Relaxed crystal structures

SiSe (C2/m), relaxed in r2SCAN:
{"group": "C2/m", "cell": {"a": 8.386, "b": 4.001, "c": 7, "beta": 109.96}, "sites": [["Si", "4i", 0.1736, 0, -0.0001], ["Se", "4i", 0.0775, 0, 0.2716]]}

Si2Se (Cmce), relaxed in r2SCAN:
{"group": "Cmce", "cell": {"a": 10.005, "b": 7.315, "c": 6.942}, "sites": [["Si", "16g", 0.1957, 0.1366, 0.0943], ["Se", "8f", 0, 0.2037, 0.6393]]}

Si2BP (R3m), relaxed in r2SCAN:
{"group": "R3m", "cell": {"a": 3.532, "c": 17.506}, "sites": [["Si", "3a", 0, 0, 0], ["B", "3a", 0, 0, 0.1164], ["P", "3a", 0, 0, 0.4839], ["Si", "3a", 0, 0, 0.6131]]}
